Relaxed crystal structures

LaRuSbO6 (P312), relaxed in r2SCAN:
{"group": "P312", "cell": {"a": 5.272, "c": 5.191}, "sites": [["La", "1a", 0, 0, 0], ["Ru", "1d", "1/3", "2/3", 0.5], ["Sb", "1f", "2/3", "1/3", 0.5], ["O", "6l", -0.0004, 0.3676, 0.2896]]}
